Relaxed structures: Fm-3m YP(100) on Pnnm In4Se3(010)

3 cells of YP(100) on 1 of In4Se3(010), with [011] along [001]; the film is strained by +2.9% and +1.9% in the plane and −0.4% along its normal. The learned potential PET-MAD placed the film on the substrate, for up to three pairs of terminations. DFT then relaxed up to 6 Å on each side of the interface, with the rest of the substrate held and the rest of the film rigid, and the same atoms of each slab alone.

The interface (24 In, 15 P, 18 Se and 15 Y atoms), relaxed in r2SCAN+rVV10:
72
Lattice="4.0851 0 0 0 12.3722 0 0 0 53.76" pbc="T T F"
Se 4.082 8.149 7.174
In 4.083 11.017 7.541
In 2.038 7.889 8.803
Se 2.042 10.443 9.847
In 2.05 6.507 11.215
Se 2.051 1.744 11.699
In 4.084 10.434 11.676
Se 0.005 7.881 12.462
In 2.04 4.151 12.748
In 0.011 0.523 12.996
Se 0 4.319 14.502
In 2.043 7.49 14.859
Se 2.043 10.444 14.867
In 0 1.779 15.464
In 0 10.593 16.537
Se 2.043 1.928 17.135
In 2.043 4.882 17.143
Se 0 8.053 17.5
In 0 12.056 18.891
In 2.043 8.176 19.257
Se 0 4.465 19.53
Se 2.043 10.651 20.194
In 0 1.99 20.467
In 2.043 5.87 20.833
Se 2.043 1.867 22.224
Se 0 8.114 22.589
In 0 11.068 22.581
In 2.043 4.407 23.187
In 2.043 7.965 24.26
In 0 1.304 24.865
Se 0 4.258 24.858
Se 2.043 10.506 25.222
In 2.033 6.716 26.749
In 4.085 10.316 26.949
Se 2.048 1.809 27.263
Se 4.078 7.966 28.059
In 2.051 4.334 28.222
In 0.005 0.351 28.381
Se 4.078 4.326 30.023
In 0.047 1.743 30.756
Se 2.081 1.827 32.419
In 2.363 4.617 32.679
P 3.973 4.036 35.206
Y 1.917 1.884 35.337
P 3.951 8.181 35.291
P 3.964 12.228 35.316
Y 1.9 6.184 35.395
Y 1.913 10.219 35.413
P 1.913 1.977 38.124
Y 3.948 4.026 38.086
P 1.908 6.086 38.131
Y 3.951 8.162 38.128
P 1.911 10.213 38.147
Y 3.954 12.284 38.122
Y 1.911 1.967 40.942
P 3.954 4.029 40.942
Y 1.911 6.091 40.942
P 3.954 8.153 40.942
Y 1.911 10.216 40.942
P 3.954 12.278 40.942
P 1.907 1.969 43.747
P 1.907 6.093 43.747
P 1.907 10.217 43.747
Y 3.954 4.032 43.777
Y 3.954 8.155 43.777
Y 3.954 12.28 43.777
Y 1.911 1.971 46.482
Y 1.911 6.095 46.482
Y 1.911 10.219 46.482
P 3.954 4.032 46.601
P 3.954 8.156 46.601
P 3.954 12.28 46.601

The strained slab of Fm-3m YP(100) alone (15 P and 15 Y atoms), relaxed in r2SCAN+rVV10:
30
Lattice="4.0851 0 0 0 12.3722 0 0 0 25.6" pbc="T T F"
P 3.953 4.022 7.137
P 3.953 8.146 7.137
P 3.953 12.27 7.137
Y 1.91 1.96 7.26
Y 1.91 6.084 7.26
Y 1.91 10.208 7.26
P 1.911 1.959 9.991
Y 3.953 4.021 9.972
P 1.911 6.083 9.991
Y 3.953 8.145 9.972
P 1.911 10.207 9.991
Y 3.953 12.269 9.972
Y 1.911 1.958 12.8
P 3.954 4.021 12.8
Y 1.911 6.083 12.8
P 3.954 8.145 12.8
Y 1.911 10.207 12.8
P 3.954 12.269 12.8
P 1.907 1.96 15.605
Y 3.954 4.023 15.636
P 1.907 6.084 15.605
Y 3.954 8.147 15.636
P 1.907 10.208 15.605
Y 3.954 12.271 15.636
Y 1.911 1.962 18.341
Y 1.911 6.086 18.341
Y 1.911 10.21 18.341
P 3.954 4.023 18.46
P 3.954 8.147 18.46
P 3.954 12.271 18.46
